Relaxed surfaces of Mn3Co3GeSiP (P-6)

Miller indices refer to the conventional cell with roughly a = 6.0 Å, c = 3.4 Å. A slab's termination, or an adsorbate's site, needn't be the most stable one. Unless it was free, the lattice is the bulk crystal's, which may come from another functional.

A (11-21) slab (15 Co, 5 Ge, 15 Mn, 5 P and 5 Si atoms, net moment 64.1 μB), relaxed in r2SCAN with the first 14 atoms held:
45
Lattice="6.9417 0 0 -0.9517 6.8762 0 0 0 24.4962" pbc="T T F"
P 0.84 0.964 10.534
Co 2.349 2.634 10.567
Si 5.99 4.22 11.666
Ge 3.359 6.512 11.666
Mn 4.658 2.152 11.84
Mn 1.406 4.897 11.915
Co 2.287 0.723 12.242
Co 0.402 2.427 12.188
Mn 5.804 6.575 12.374
P 2.519 2.892 12.797
Co 4.029 4.562 12.83
Ge 5.99 1.564 13.929
Si 0.728 6.148 13.929
Mn 6.337 4.08 14.103
Ge 0.174 2.843 6.992
Si 2.806 0.558 7.117
Mn 5.141 1.285 7.413
Mn 0.554 5.301 7.385
Mn 2.644 2.99 7.693
Co 5.209 3.929 7.929
Co 3.193 5.747 7.912
P 5.307 6.092 8.038
Co 0.785 0.858 8.258
Si 4.34 2.383 9.433
Ge 1.754 4.615 9.447
Mn 2.978 0.273 9.62
Mn -0.209 2.966 9.649
Co 5.645 0.483 9.843
Co -0.355 5.652 9.892
Mn 4.184 4.749 10.081
Mn 4.003 0.023 14.21
Co 2.041 4.348 14.535
Co 3.978 2.639 14.59
Mn 1.504 1.669 14.666
P 4.184 4.852 14.925
Co 5.719 6.522 15.089
Mn 0.911 5.814 16.37
Si 3.217 1.067 16.455
Mn 5.589 1.686 16.466
Ge 0.614 3.366 16.544
Co 5.476 4.377 16.537
Co 3.576 6.097 16.555
Mn 3.088 3.51 16.833
Co 1.041 1.154 17.078
P 5.614 6.43 17.372

A (20-21) slab (15 Co, 5 Ge, 15 Mn, 5 P and 5 Si atoms, net moment 65.1 μB), relaxed in r2SCAN with the first 16 atoms held:
45
Lattice="6.0439 0 0 3.022 8.6041 0 0 0 23.9605" pbc="T T F"
Co 4.577 0.025 10.589
Si 3.022 3.771 11.314
Mn 7.888 5.938 11.294
Mn 2.456 1.39 11.615
Co 3.72 7.819 11.646
P 6.044 1.355 11.66
Co 6.813 3.47 11.707
Ge 6.044 7.543 12.007
Mn 4.766 5.341 12.072
Co 4.577 2.735 12.666
Mn 4.866 0.043 13.371
Si 3.022 6.481 13.391
Co 0.698 1.925 13.724
Mn 2.456 4.1 13.692
P 6.044 4.065 13.737
Co 6.813 6.18 13.784
Si 6.119 7.096 7.078
Mn 1.951 0.652 7.2
P 3.007 4.732 7.425
Ge 6.052 2.212 7.514
Mn 5.442 4.715 7.514
Co 3.753 2.691 7.709
Co 3.871 6.841 7.666
Mn 4.8 0.023 7.936
Co 7.59 5.971 8.469
Mn 1.774 3.278 9.103
Si 3.063 1.15 9.275
Co 0.768 0.735 9.515
Co 3.717 5.052 9.544
Mn 5.488 7.328 9.533
P 2.992 7.217 9.635
Ge 6.063 4.875 9.948
Mn 4.875 2.639 9.965
Ge 3.043 1.621 14.029
Mn 4.761 8.016 14.168
Co 4.563 5.412 14.823
Mn 4.85 2.703 15.432
Co 6.762 8.566 15.576
Si 5.946 0.504 15.698
Co 6.872 4.421 15.674
Mn 2.459 6.599 15.766
P 6.152 6.488 15.981
Mn 1.951 1.876 16.226
Ge 3.086 4.192 16.364
Co 4.539 7.795 16.584

A (10-11) slab (12 Co, 4 Ge, 12 Mn, 4 P and 4 Si atoms, net moment 52.2 μB), relaxed in r2SCAN with the first 14 atoms held:
36
Lattice="6.0439 0 0 3.022 6.2494 0 0 0 25.413" pbc="T T F"
Ge 6.044 4.788 10.669
P 6.044 0.933 11.146
Mn 2.456 0.981 11.115
Si 3.022 3.327 11.623
Co 6.813 2.912 11.893
Mn 7.888 5.377 12.324
Co 4.577 1.9 12.553
Mn 4.766 4.556 12.86
Co 0.698 0.784 13.281
Ge 3.022 0.404 13.529
Mn 2.456 2.847 13.974
P 6.044 2.798 14.006
Si 3.022 5.192 14.482
Co 6.813 4.778 14.753
Mn 4.851 1.108 7.357
Ge 6.168 3.131 7.689
Co 3.844 3.534 7.899
P 3 5.505 8.168
Mn 5.475 5.466 8.328
Si 2.933 1.596 8.668
Co 0.755 1.185 9.081
Mn 1.829 3.649 9.453
Co 4.549 0.094 9.706
Mn 4.775 2.695 10.006
Co 3.72 5.163 10.351
Mn 4.837 1.001 15.167
Co 4.547 3.701 15.443
Mn 1.792 0.026 15.701
Co 6.734 2.471 16.051
Ge 2.878 2.107 16.618
Mn 2.515 4.535 16.74
P 6.22 4.336 16.993
Co 3.852 0.083 17.217
Si 6.07 0.638 17.424
Mn 4.833 2.668 17.882
Co 4.53 5.218 17.903

A (21-31) slab (18 Co, 6 Ge, 18 Mn, 6 P and 6 Si atoms, net moment 79.4 μB), relaxed in r2SCAN with the first 23 atoms held:
54
Lattice="6.9417 0 0 0.7278 9.0903 0 0 0 24.2673" pbc="T T F"
Co 2.287 1.407 10.28
P 2.519 3.646 10.278
Si 0.728 7.081 10.564
Mn 3.086 7.798 10.637
Mn 6.756 0.448 10.663
Mn 6.337 5.122 11.247
Co 2.082 5.475 11.516
Co 5.708 7.702 11.606
Ge 5.99 2.641 11.705
Co 3.967 3.837 11.992
P 4.199 6.076 11.99
Si 1.679 0.421 12.275
Mn 4.038 1.139 12.348
Mn 1.493 2.878 12.374
Mn 1.075 7.552 12.959
Co 3.761 7.905 13.228
Co 6.66 1.042 13.318
Ge 0.728 5.072 13.416
Co 5.646 6.268 13.704
P 5.878 8.507 13.702
Si 3.359 2.852 13.987
Mn 5.717 3.569 14.06
Mn 3.173 5.309 14.086
Si 4.433 2.323 7.029
Mn 6.788 3.11 7.234
Mn 4.047 4.695 7.318
Mn 3.12 0.418 7.902
Ge 3.413 7.021 7.969
Co 2.437 2.986 8.179
Co 5.781 0.921 8.279
P 0.957 1.317 8.382
Co 1.544 8.266 8.737
Si 6.076 4.825 8.782
Mn 1.545 5.446 8.814
Mn 5.913 7.318 8.787
Mn 4.685 2.781 9.558
Co 0.376 3.056 9.764
Co 4.038 5.349 9.824
Ge 4.34 0.251 10.045
Mn 2.004 0.846 14.705
Co 1.334 3.387 14.944
Co 4.651 1.188 14.984
Co 7.271 8.53 15.327
Ge 2.393 7.494 15.394
P 6.735 1.63 15.513
Mn 4.855 7.629 15.739
Mn 7.314 5.822 15.819
Si 4.944 5.181 15.944
Mn 3.544 3.077 16.415
Co 6.278 3.448 16.528
Co 2.769 5.471 16.52
Ge 3.345 0.505 16.961
Co 1.396 1.84 16.955
P 1.355 4.01 17.215
